Relaxed surfaces of La2CoHfO6 (P21/c)

Miller indices refer to the conventional cell with roughly a = 8.1 Å, b = 5.7 Å, c = 5.8 Å, beta = 90.3°. A slab's termination, or an adsorbate's site, needn't be the most stable one. Unless it was free, the lattice is the bulk crystal's, which may come from another functional.

A (11-1) slab with O added as an adsorbate (Co12Hf12La24O73, net moment 2 μB), relaxed in r2SCAN+U with the first 34 atoms held:
121
Lattice="8.0366 0 0 0.4441 18.3822 0 0 0 26.4134" pbc="T T F"
O 6.053 0.544 6.738
O 2.258 9.735 6.738
O 1.838 6.46 7.161
O 6.076 15.651 7.16
La 7.781 1.839 7.549
La 3.985 11.029 7.549
O 1.906 0.808 7.617
O 6.146 10 7.622
La 4.124 1.718 7.654
La 0.328 10.909 7.654
O 6.712 6.163 7.794
O 4.396 7.74 7.762
O 2.916 15.354 7.793
O 0.599 16.932 7.762
O 5.836 3.261 7.959
Hf 2.4 8.11 7.986
O 2.04 12.452 7.959
Hf 6.64 17.301 7.986
Hf 6.334 8.033 8.21
Hf 2.538 17.225 8.209
O 2.693 3.72 8.27
O 6.933 12.912 8.27
La 4.478 5.262 8.582
La 0.683 14.453 8.584
O 0.325 8.587 8.656
O 4.564 17.779 8.656
La 0.692 5.37 8.761
La 4.933 14.56 8.761
O 6.794 0.68 9.296
O 2.997 9.871 9.296
O 0.197 3.18 9.734
O 2.652 6.854 9.731
O 4.437 12.372 9.734
O 6.892 16.045 9.731
Co 2.24 2.752 9.944
Co 6.47 11.934 9.936
Co 6.192 2.743 9.97
Co 2.398 11.914 9.954
O 4.185 2.132 10.139
O 0.385 11.33 10.134
O 6.029 7.857 10.186
O 2.248 17.035 10.192
O 5.626 4.769 10.619
O 1.849 13.947 10.595
La 3.884 0.038 11.123
O 0.223 6.142 11.143
La 8.123 9.208 11.087
La 7.924 0.082 11.206
La 4.136 9.228 11.211
O 4.47 15.311 11.226
O 2.507 4.391 11.257
O 6.713 13.577 11.254
O 1.77 1.464 11.503
O 6.018 10.664 11.509
Hf 2.272 6.386 11.719
Hf 6.26 6.395 11.702
Hf 2.457 15.57 11.702
Hf 6.511 15.579 11.688
O 2.702 11.338 11.941
O 6.506 2.17 11.962
O 1.994 8.381 12.203
O 0.475 15.897 12.192
O 6.267 17.562 12.227
La 0.388 3.603 12.269
O 4.27 6.743 12.272
La 4.597 12.75 12.262
La 0.547 12.687 12.415
La 4.346 3.474 12.472
O 6.839 7.996 12.877
O 2.95 17.155 12.931
O 4.106 1.314 13.331
O 6.535 5.002 13.264
O 2.635 14.118 13.271
O 0.336 10.578 13.444
Co 2.101 0.942 13.501
Co 2.271 10.041 13.497
Co 6.328 10.107 13.488
Co 6.057 0.93 13.58
O 1.724 5.824 13.617
O 4.275 9.717 13.714
O 6.231 15.096 13.69
O 0.036 0.556 13.757
O 1.787 2.985 14.023
O 5.928 12.18 14.08
La 8.207 16.649 14.525
La 4.064 7.454 14.741
La 4.487 16.509 14.722
O 4.179 4.713 14.78
La 0.261 7.429 14.781
O 0.371 13.559 14.846
Hf 6.221 4.676 15.185
O 2.011 9.007 15.164
O 6.207 18.066 15.154
O 6.127 2.658 15.342
Hf 2.388 13.859 15.258
Hf 2.192 4.549 15.406
O 6.524 9.459 15.385
O 2.283 0.432 15.486
Hf 6.414 13.758 15.45
O 4.379 14.069 15.509
O 0.121 4.554 15.674
O 6.121 6.603 15.847
O 2.104 15.75 15.816
La 0.332 1.834 15.934
La 4.594 10.901 15.925
O 2.451 11.976 15.938
La 0.318 10.814 16.018
O 2.349 6.453 16.188
La 4.242 1.463 16.337
O 6.718 15.662 16.334
O 2.403 3.032 16.694
O 6.498 12.198 16.711
Co 2.365 17.442 16.673
O 0.592 17.892 16.704
O 4.271 8.728 16.935
Co 6.294 8.254 17.002
O 4.101 17.352 16.959
Co 6.697 17.432 17.037
Co 2.237 8.198 17.076
O 0.265 8.603 17.166
O 5.86 0.566 17.793

A (11-1) slab with O added as an adsorbate (Co12Hf12La24O73), relaxed in r2SCAN+U with the first 34 atoms held:
121
Lattice="8.0366 0 0 0.4441 18.3822 0 0 0 26.4134" pbc="T T F"
O 6.053 0.544 6.738
O 2.258 9.735 6.738
O 1.838 6.46 7.161
O 6.076 15.651 7.16
La 7.781 1.839 7.549
La 3.985 11.029 7.549
O 1.906 0.808 7.617
O 6.146 10 7.622
La 4.124 1.718 7.654
La 0.328 10.909 7.654
O 6.712 6.163 7.794
O 4.396 7.74 7.762
O 2.916 15.354 7.793
O 0.599 16.932 7.762
O 5.836 3.261 7.959
Hf 2.4 8.11 7.986
O 2.04 12.452 7.959
Hf 6.64 17.301 7.986
Hf 6.334 8.033 8.21
Hf 2.538 17.225 8.209
O 2.693 3.72 8.27
O 6.933 12.912 8.27
La 4.478 5.262 8.582
La 0.683 14.453 8.584
O 0.325 8.587 8.656
O 4.564 17.779 8.656
La 0.692 5.37 8.761
La 4.933 14.56 8.761
O 6.794 0.68 9.296
O 2.997 9.871 9.296
O 0.197 3.18 9.734
O 2.652 6.854 9.731
O 4.437 12.372 9.734
O 6.892 16.045 9.731
Co 2.236 2.743 9.937
Co 6.471 11.938 9.936
Co 6.19 2.743 9.97
Co 2.405 11.92 9.959
O 4.179 2.125 10.14
O 0.389 11.336 10.14
O 6.014 7.861 10.18
O 2.246 17.027 10.183
O 5.608 4.763 10.616
O 1.849 13.953 10.593
La 3.888 0.005 11.09
O 0.214 6.151 11.127
La 8.126 9.21 11.083
La 7.95 0.052 11.171
O 2.492 4.386 11.233
La 4.131 9.233 11.221
O 6.721 13.598 11.245
O 4.479 15.345 11.217
O 1.791 1.438 11.511
O 6.02 10.665 11.502
Hf 2.26 6.378 11.715
Hf 6.254 6.394 11.681
Hf 2.465 15.568 11.716
Hf 6.526 15.591 11.715
O 6.493 2.161 11.94
O 2.719 11.333 11.944
O 1.982 8.362 12.224
O 0.484 15.915 12.215
O 6.294 17.619 12.212
La 0.411 3.57 12.304
O 4.259 6.707 12.285
La 4.624 12.759 12.274
La 0.548 12.683 12.412
La 4.308 3.482 12.467
O 6.82 8.007 12.852
O 2.964 17.178 12.902
O 6.547 5.02 13.239
O 2.653 14.102 13.249
O 4.215 1.242 13.327
O 0.35 10.567 13.439
Co 2.096 0.919 13.5
Co 6.082 0.936 13.541
Co 2.287 10.045 13.511
Co 6.337 10.104 13.482
O 1.68 5.77 13.596
O 7.995 0.614 13.721
O 4.285 9.704 13.722
O 6.195 15.072 13.674
O 2.017 3 13.903
O 5.978 12.162 14.063
La 0.275 7.444 14.72
La 8.291 16.615 14.656
La 4.082 7.426 14.757
O 0.386 13.603 14.839
La 4.476 16.514 14.785
O 4.194 4.64 14.86
O 6.157 2.57 14.956
O 6.282 18.065 15.041
Hf 6.24 4.621 15.126
O 2.02 8.985 15.159
Hf 2.413 13.827 15.234
O 2.242 0.355 15.379
Hf 2.161 4.483 15.399
O 6.538 9.447 15.379
Hf 6.429 13.774 15.45
O 4.397 13.979 15.501
O 0.109 4.377 15.659
O 6.179 6.561 15.793
O 2.229 15.716 15.781
La 4.617 10.898 15.918
O 2.451 11.931 15.921
La 0.324 10.799 16.027
La 4.162 1.525 16.145
La 0.205 1.671 16.074
O 2.319 6.409 16.148
O 6.661 15.694 16.294
O 2.341 2.964 16.683
O 6.524 12.196 16.705
O 0.575 17.773 16.77
O 4.288 8.678 16.908
Co 2.487 17.403 16.876
Co 6.321 8.214 16.972
O 4.43 17.554 16.963
Co 6.541 17.597 16.991
Co 2.229 8.154 17.054
O 0.272 8.582 17.162
O 6.122 0.955 17.445

A (11-1) slab with O added as an adsorbate (Co12Hf12La24O73, net moment 2 μB), relaxed in r2SCAN+U with the first 34 atoms held:
121
Lattice="8.0366 0 0 0.4441 18.3822 0 0 0 26.4134" pbc="T T F"
O 6.053 0.544 6.738
O 2.258 9.735 6.738
O 1.838 6.46 7.161
O 6.076 15.651 7.16
La 7.781 1.839 7.549
La 3.985 11.029 7.549
O 1.906 0.808 7.617
O 6.146 10 7.622
La 4.124 1.718 7.654
La 0.328 10.909 7.654
O 6.712 6.163 7.794
O 4.396 7.74 7.762
O 2.916 15.354 7.793
O 0.599 16.932 7.762
O 5.836 3.261 7.959
Hf 2.4 8.11 7.986
O 2.04 12.452 7.959
Hf 6.64 17.301 7.986
Hf 6.334 8.033 8.21
Hf 2.538 17.225 8.209
O 2.693 3.72 8.27
O 6.933 12.912 8.27
La 4.478 5.262 8.582
La 0.683 14.453 8.584
O 0.325 8.587 8.656
O 4.564 17.779 8.656
La 0.692 5.37 8.761
La 4.933 14.56 8.761
O 6.794 0.68 9.296
O 2.997 9.871 9.296
O 0.197 3.18 9.734
O 2.652 6.854 9.731
O 4.437 12.372 9.734
O 6.892 16.045 9.731
Co 2.231 2.766 9.948
Co 6.47 11.939 9.936
Co 6.18 2.746 9.962
Co 2.402 11.923 9.958
O 4.15 2.13 10.136
O 0.387 11.338 10.137
O 6.016 7.87 10.183
O 2.242 17.048 10.184
O 5.612 4.774 10.614
O 1.849 13.962 10.59
La 3.909 0.012 11.101
O 0.207 6.145 11.139
La 8.119 9.221 11.09
La 7.925 0.059 11.204
O 2.477 4.387 11.25
La 4.125 9.244 11.217
O 6.719 13.587 11.247
O 4.476 15.334 11.214
O 6.016 10.668 11.507
O 1.792 1.462 11.618
Hf 2.254 6.389 11.719
Hf 6.242 6.415 11.692
Hf 2.463 15.58 11.705
Hf 6.521 15.585 11.708
O 6.489 2.186 11.928
O 2.708 11.343 11.944
O 1.986 8.375 12.208
O 0.484 15.917 12.214
O 6.283 17.59 12.181
La 0.358 3.619 12.287
O 4.251 6.732 12.28
La 4.616 12.764 12.271
La 0.548 12.698 12.415
La 4.323 3.487 12.463
O 6.825 8.007 12.869
O 2.97 17.2 12.877
O 2.657 14.119 13.247
O 4.087 1.324 13.325
O 6.507 5.033 13.254
O 0.336 10.587 13.436
Co 2.088 0.988 13.528
Co 6.076 0.96 13.529
Co 2.266 10.047 13.506
Co 6.326 10.116 13.487
O 1.695 5.786 13.608
O 0.059 0.588 13.718
O 4.267 9.725 13.726
O 6.197 15.088 13.678
O 1.839 2.956 13.973
O 5.961 12.182 14.072
La 8.277 16.667 14.619
La 4.029 7.459 14.746
O 4.147 4.635 14.833
La 0.237 7.409 14.781
O 0.383 13.616 14.837
La 4.482 16.546 14.763
O 6.144 2.648 15.119
O 1.984 8.972 15.147
O 6.26 18.104 15.054
Hf 6.194 4.673 15.157
Hf 2.408 13.853 15.227
O 2.283 0.327 15.252
Hf 2.136 4.51 15.419
O 6.52 9.468 15.385
Hf 6.428 13.803 15.452
O 4.394 14.008 15.519
O 8.121 4.554 15.666
O 6.086 6.606 15.829
O 2.22 15.75 15.76
La 4.61 10.939 15.919
O 2.442 11.949 15.896
La 0.315 10.811 16.014
La 0.156 1.708 16.058
La 4.196 1.537 16.151
O 2.326 6.42 16.188
O 6.663 15.728 16.307
O 2.292 2.957 16.67
O 6.527 12.222 16.703
O 0.598 17.837 16.754
O 4.246 8.735 16.919
Co 2.47 17.402 16.86
O 4.39 17.587 16.949
Co 6.27 8.258 16.985
Co 6.543 17.594 16.994
Co 2.215 8.181 17.067
O 0.247 8.586 17.163
O 6.108 0.936 17.482

A (11-1) slab with O added as an adsorbate (Co12Hf12La24O73), relaxed in r2SCAN+U with the first 34 atoms held:
121
Lattice="8.0366 0 0 0.4441 18.3822 0 0 0 26.4134" pbc="T T F"
O 6.053 0.544 6.738
O 2.258 9.735 6.738
O 1.838 6.46 7.161
O 6.076 15.651 7.16
La 7.781 1.839 7.549
La 3.985 11.029 7.549
O 1.906 0.808 7.617
O 6.146 10 7.622
La 4.124 1.718 7.654
La 0.328 10.909 7.654
O 6.712 6.163 7.794
O 4.396 7.74 7.762
O 2.916 15.354 7.793
O 0.599 16.932 7.762
O 5.836 3.261 7.959
Hf 2.4 8.11 7.986
O 2.04 12.452 7.959
Hf 6.64 17.301 7.986
Hf 6.334 8.033 8.21
Hf 2.538 17.225 8.209
O 2.693 3.72 8.27
O 6.933 12.912 8.27
La 4.478 5.262 8.582
La 0.683 14.453 8.584
O 0.325 8.587 8.656
O 4.564 17.779 8.656
La 0.692 5.37 8.761
La 4.933 14.56 8.761
O 6.794 0.68 9.296
O 2.997 9.871 9.296
O 0.197 3.18 9.734
O 2.652 6.854 9.731
O 4.437 12.372 9.734
O 6.892 16.045 9.731
Co 2.236 2.753 9.943
Co 6.472 11.939 9.938
Co 6.193 2.743 9.964
Co 2.397 11.915 9.955
O 4.184 2.14 10.14
O 0.383 11.332 10.137
O 6.027 7.866 10.187
O 2.247 17.03 10.187
O 5.624 4.777 10.619
O 1.847 13.941 10.592
La 3.874 0.04 11.113
O 0.22 6.148 11.15
La 8.123 9.211 11.091
La 7.931 0.067 11.2
La 4.13 9.234 11.213
O 4.472 15.298 11.223
O 2.498 4.392 11.259
O 6.716 13.584 11.26
O 1.775 1.468 11.506
O 6.016 10.67 11.519
Hf 2.265 6.388 11.719
Hf 6.256 6.405 11.702
Hf 2.46 15.566 11.697
Hf 6.513 15.591 11.704
O 6.497 2.177 11.946
O 2.704 11.337 11.943
O 1.997 8.384 12.199
O 0.48 15.898 12.2
O 6.252 17.58 12.188
La 0.38 3.593 12.273
O 4.265 6.739 12.277
La 4.601 12.758 12.253
La 0.546 12.697 12.413
La 4.344 3.482 12.456
O 6.839 8.003 12.88
O 2.965 17.155 12.902
O 6.517 5.016 13.265
O 2.647 14.11 13.26
O 4.104 1.334 13.387
Co 2.08 0.923 13.511
Co 6.073 0.939 13.538
Co 2.263 10.042 13.506
Co 6.33 10.103 13.492
O 0.333 10.593 13.45
O 1.747 5.823 13.63
O 0.035 0.529 13.722
O 4.27 9.727 13.729
O 6.216 15.115 13.703
O 1.746 2.974 14.038
O 5.956 12.204 14.079
La 8.282 16.645 14.583
La 4.023 7.443 14.735
La 4.454 16.539 14.735
O 4.157 4.607 14.829
La 0.239 7.384 14.799
O 0.372 13.635 14.856
O 6.257 18.083 15.075
O 6.184 2.642 15.236
Hf 6.207 4.663 15.178
O 1.985 8.975 15.153
Hf 2.402 13.842 15.24
O 2.252 0.298 15.432
Hf 2.146 4.519 15.425
O 6.516 9.467 15.393
Hf 6.408 13.767 15.432
O 4.387 14.036 15.526
O 8.136 4.637 15.69
O 6.067 6.603 15.835
O 2.199 15.729 15.814
La 4.596 10.91 15.924
O 2.44 11.948 15.91
La 0.289 1.711 15.952
La 0.316 10.789 16.026
La 4.158 1.509 16.12
O 2.353 6.431 16.203
O 6.652 15.756 16.356
O 2.327 2.971 16.69
O 6.515 12.214 16.702
O 0.511 17.773 16.753
O 4.249 8.738 16.933
Co 2.442 17.332 16.924
O 4.434 17.51 16.947
Co 6.264 8.246 16.991
Co 6.536 17.506 16.967
Co 2.223 8.182 17.075
O 0.245 8.579 17.167
O 6.036 0.701 17.588

A (11-1) slab with O added as an adsorbate (Co12Hf12La24O73, net moment 2 μB), relaxed in r2SCAN+U with the first 34 atoms held:
121
Lattice="8.0366 0 0 0.4441 18.3822 0 0 0 26.4134" pbc="T T F"
O 6.053 0.544 6.738
O 2.258 9.735 6.738
O 1.838 6.46 7.161
O 6.076 15.651 7.16
La 7.781 1.839 7.549
La 3.985 11.029 7.549
O 1.906 0.808 7.617
O 6.146 10 7.622
La 4.124 1.718 7.654
La 0.328 10.909 7.654
O 6.712 6.163 7.794
O 4.396 7.74 7.762
O 2.916 15.354 7.793
O 0.599 16.932 7.762
O 5.836 3.261 7.959
Hf 2.4 8.11 7.986
O 2.04 12.452 7.959
Hf 6.64 17.301 7.986
Hf 6.334 8.033 8.21
Hf 2.538 17.225 8.209
O 2.693 3.72 8.27
O 6.933 12.912 8.27
La 4.478 5.262 8.582
La 0.683 14.453 8.584
O 0.325 8.587 8.656
O 4.564 17.779 8.656
La 0.692 5.37 8.761
La 4.933 14.56 8.761
O 6.794 0.68 9.296
O 2.997 9.871 9.296
O 0.197 3.18 9.734
O 2.652 6.854 9.731
O 4.437 12.372 9.734
O 6.892 16.045 9.731
Co 2.234 2.752 9.944
Co 6.471 11.935 9.933
Co 6.191 2.744 9.965
Co 2.403 11.917 9.956
O 4.178 2.14 10.145
O 0.387 11.333 10.135
O 6.02 7.868 10.182
O 2.242 17.031 10.189
O 5.621 4.776 10.623
O 1.849 13.942 10.592
La 3.882 0.039 11.126
O 0.219 6.159 11.137
La 8.129 9.214 11.087
La 7.92 0.074 11.208
La 4.131 9.237 11.218
O 6.726 13.581 11.245
O 4.475 15.302 11.203
O 2.5 4.392 11.255
O 1.762 1.463 11.51
O 6.019 10.67 11.508
Hf 2.264 6.385 11.722
Hf 6.254 6.41 11.693
Hf 2.469 15.566 11.691
Hf 6.514 15.583 11.694
O 6.504 2.164 11.932
O 2.711 11.337 11.942
O 1.991 8.376 12.219
O 0.483 15.885 12.214
O 6.258 17.567 12.218
La 0.384 3.596 12.28
O 4.262 6.734 12.285
La 4.621 12.755 12.265
La 0.551 12.696 12.412
La 4.336 3.476 12.472
O 6.83 8.02 12.86
O 2.989 17.137 12.907
O 6.544 5.046 13.262
O 2.671 14.11 13.26
O 4.099 1.319 13.364
O 0.343 10.59 13.445
Co 2.075 0.939 13.512
Co 2.278 10.056 13.508
Co 6.335 10.119 13.486
Co 6.081 0.973 13.571
O 1.7 5.799 13.617
O 4.281 9.726 13.727
O 6.186 15.074 13.67
O 0.027 0.517 13.765
O 1.809 2.997 14.004
O 5.959 12.191 14.083
La 8.273 16.62 14.565
La 4.486 16.51 14.726
La 0.254 7.444 14.753
La 4.05 7.456 14.75
O 0.392 13.649 14.84
O 4.17 4.626 14.866
O 6.173 2.638 15.04
O 6.191 18.053 15.123
Hf 6.225 4.667 15.157
O 2.002 9.001 15.16
Hf 2.417 13.853 15.237
O 2.262 0.343 15.408
Hf 2.14 4.52 15.424
O 6.537 9.473 15.382
Hf 6.433 13.798 15.459
O 4.397 14.05 15.544
O 8.125 4.501 15.744
O 6.125 6.613 15.809
O 2.224 15.779 15.764
La 4.622 10.921 15.922
O 2.457 11.96 15.886
La 0.247 1.75 16.008
La 0.326 10.81 16.031
La 4.191 1.556 16.115
O 2.327 6.445 16.174
O 6.722 15.715 16.281
O 2.346 2.985 16.692
O 6.534 12.222 16.71
O 4.275 8.728 16.921
Co 2.456 17.396 16.85
Co 6.688 17.578 16.933
O 0.645 17.779 16.868
Co 6.294 8.248 16.984
Co 2.224 8.185 17.072
O 4.205 17.498 17.124
O 0.258 8.604 17.169
O 6.153 0.917 17.402

A (11-1) slab with O2H added as an adsorbate (Co12HHf12La24O74, net moment 3 μB), relaxed in r2SCAN+U with the first 34 atoms held:
123
Lattice="8.0366 0 0 0.4441 18.3822 0 0 0 26.4134" pbc="T T F"
O 6.053 0.544 6.738
O 2.258 9.735 6.738
O 1.838 6.46 7.161
O 6.076 15.651 7.16
La 7.781 1.839 7.549
La 3.985 11.029 7.549
O 1.906 0.808 7.617
O 6.146 10 7.622
La 4.124 1.718 7.654
La 0.328 10.909 7.654
O 6.712 6.163 7.794
O 4.396 7.74 7.762
O 2.916 15.354 7.793
O 0.599 16.932 7.762
O 5.836 3.261 7.959
Hf 2.4 8.11 7.986
O 2.04 12.452 7.959
Hf 6.64 17.301 7.986
Hf 6.334 8.033 8.21
Hf 2.538 17.225 8.209
O 2.693 3.72 8.27
O 6.933 12.912 8.27
La 4.478 5.262 8.582
La 0.683 14.453 8.584
O 0.325 8.587 8.656
O 4.564 17.779 8.656
La 0.692 5.37 8.761
La 4.933 14.56 8.761
O 6.794 0.68 9.296
O 2.997 9.871 9.296
O 0.197 3.18 9.734
O 2.652 6.854 9.731
O 4.437 12.372 9.734
O 6.892 16.045 9.731
Co 2.23 2.744 9.933
Co 6.477 11.936 9.938
Co 6.197 2.729 9.956
Co 2.397 11.926 9.963
O 4.183 2.139 10.135
O 0.389 11.324 10.144
O 6.039 7.843 10.19
O 2.229 17.05 10.186
O 5.64 4.759 10.595
O 1.828 13.96 10.617
La 3.882 0.021 11.088
La 8.123 9.214 11.114
O 4.461 15.33 11.15
La 7.928 0.049 11.209
O 2.478 4.393 11.238
O 0.226 6.126 11.204
La 4.131 9.249 11.208
O 6.74 13.58 11.251
O 1.779 1.471 11.506
O 6.022 10.65 11.502
Hf 2.273 6.396 11.703
Hf 6.254 6.379 11.707
Hf 2.46 15.591 11.699
Hf 6.508 15.579 11.716
O 6.504 2.151 11.944
O 2.7 11.358 11.95
O 4.272 6.715 12.222
O 2.008 8.382 12.223
O 6.237 17.57 12.198
La 0.372 3.579 12.262
La 4.624 12.782 12.264
O 0.469 15.921 12.276
La 4.342 3.502 12.403
La 0.547 12.668 12.441
O 6.779 7.97 12.91
O 3.038 17.186 12.878
O 6.444 4.926 13.263
O 2.717 14.194 13.26
O 4.13 1.389 13.438
O 0.321 10.519 13.423
Co 2.086 0.912 13.484
Co 6.059 0.851 13.497
Co 6.324 10.095 13.497
Co 2.289 10.139 13.566
O 5.982 15.005 13.623
O 0.025 0.524 13.721
O 1.916 5.85 13.654
O 4.27 9.715 13.721
O 6.011 12.154 14.023
O 1.709 2.969 14.068
La 4.033 7.452 14.638
La 8.285 16.658 14.73
O 4.167 4.407 14.83
La 0.235 7.307 14.761
O 0.367 13.771 14.821
La 4.476 16.594 14.79
O 6.228 18.168 15.148
Hf 6.186 4.643 15.244
O 2.025 8.914 15.155
O 2.383 11.821 15.247
Hf 2.413 13.849 15.174
O 2.268 0.257 15.381
Hf 2.171 4.574 15.426
O 6.478 9.49 15.445
Hf 6.395 13.738 15.402
O 0.133 4.792 15.516
O 4.347 13.8 15.668
O 5.99 6.534 15.823
O 2.278 15.782 15.834
La 0.354 1.733 15.916
O 6.22 2.754 15.932
La 4.56 10.951 15.915
La 4.099 1.606 16.009
La 0.321 10.75 16.056
O 2.399 6.494 16.239
O 6.603 15.626 16.194
O 2.271 3.01 16.701
O 6.574 12.182 16.678
O 4.206 8.615 16.818
Co 6.236 8.181 16.897
Co 2.244 8.293 16.932
O 0.455 17.93 16.93
O 0.25 8.291 16.97
Co 2.469 17.437 16.989
Co 6.466 17.381 17.065
O 4.486 17.765 17.158
O 1.921 9.9 17.889
O 3.032 10.825 18.14
H 3.462 10.385 18.886

A (11-1) slab with O2H added as an adsorbate (Co12HHf12La24O74, net moment 3 μB), relaxed in r2SCAN+U with the first 34 atoms held:
123
Lattice="8.0366 0 0 0.4441 18.3822 0 0 0 26.4134" pbc="T T F"
O 6.053 0.544 6.738
O 2.258 9.735 6.738
O 1.838 6.46 7.161
O 6.076 15.651 7.16
La 7.781 1.839 7.549
La 3.985 11.029 7.549
O 1.906 0.808 7.617
O 6.146 10 7.622
La 4.124 1.718 7.654
La 0.328 10.909 7.654
O 6.712 6.163 7.794
O 4.396 7.74 7.762
O 2.916 15.354 7.793
O 0.599 16.932 7.762
O 5.836 3.261 7.959
Hf 2.4 8.11 7.986
O 2.04 12.452 7.959
Hf 6.64 17.301 7.986
Hf 6.334 8.033 8.21
Hf 2.538 17.225 8.209
O 2.693 3.72 8.27
O 6.933 12.912 8.27
La 4.478 5.262 8.582
La 0.683 14.453 8.584
O 0.325 8.587 8.656
O 4.564 17.779 8.656
La 0.692 5.37 8.761
La 4.933 14.56 8.761
O 6.794 0.68 9.296
O 2.997 9.871 9.296
O 0.197 3.18 9.734
O 2.652 6.854 9.731
O 4.437 12.372 9.734
O 6.892 16.045 9.731
Co 2.233 2.746 9.935
Co 6.477 11.939 9.939
Co 6.195 2.732 9.958
Co 2.396 11.92 9.959
O 4.184 2.138 10.134
O 0.389 11.323 10.135
O 6.042 7.849 10.19
O 2.242 17.035 10.192
O 5.639 4.768 10.603
O 1.837 13.955 10.612
La 3.872 0.023 11.092
La 8.117 9.207 11.091
La 7.933 0.052 11.199
O 2.486 4.395 11.239
O 0.225 6.129 11.179
La 4.141 9.237 11.2
O 4.462 15.305 11.188
O 6.728 13.585 11.252
O 1.783 1.465 11.504
O 6.032 10.648 11.501
Hf 2.272 6.392 11.71
Hf 6.26 6.384 11.72
Hf 2.458 15.577 11.729
Hf 6.509 15.589 11.714
O 6.497 2.165 11.949
O 2.692 11.346 11.957
O 4.272 6.732 12.236
O 1.999 8.385 12.213
O 6.246 17.586 12.171
La 0.371 3.589 12.26
La 4.597 12.787 12.252
O 0.474 15.932 12.261
La 4.348 3.506 12.411
La 0.551 12.694 12.419
O 6.821 7.981 12.899
O 3.04 17.165 12.903
O 6.456 4.945 13.274
O 2.644 14.136 13.282
O 4.121 1.392 13.443
Co 2.082 0.909 13.488
Co 6.047 0.852 13.491
Co 2.261 10.041 13.507
Co 6.32 10.099 13.487
O 0.339 10.567 13.478
O 1.851 5.848 13.637
O 0.017 0.536 13.717
O 4.256 9.714 13.696
O 6.093 15.067 13.651
O 5.926 12.15 14.039
O 1.713 2.969 14.052
La 4.04 7.47 14.684
La 8.241 16.687 14.699
O 4.166 4.477 14.808
La 0.237 7.358 14.818
O 0.357 13.629 14.809
La 4.456 16.555 14.835
O 6.222 18.141 15.138
O 2.034 8.994 15.225
Hf 6.186 4.669 15.253
Hf 2.371 13.878 15.267
O 2.247 0.255 15.389
Hf 2.167 4.576 15.405
O 6.483 9.459 15.395
Hf 6.391 13.753 15.401
O 0.127 4.775 15.544
O 4.353 14.002 15.543
La 0.344 1.758 15.911
O 6.195 2.761 15.892
O 6.024 6.568 15.859
La 4.554 10.928 15.899
O 2.393 11.973 15.904
O 2.189 15.78 15.887
La 4.094 1.582 16.013
La 0.284 10.799 16.019
O 2.389 6.481 16.193
O 6.661 15.605 16.239
O 2.285 3.007 16.681
O 6.495 12.185 16.676
O 4.228 8.712 16.783
O 8.467 17.972 16.939
Co 6.229 8.234 16.955
Co 2.249 8.263 17.034
O 0.255 8.48 17.016
Co 2.428 17.458 17
Co 6.475 17.37 17.075
O 4.475 17.738 17.145
O 2.247 8.323 18.805
O 3.53 8.148 19.424
H 3.261 7.622 20.19
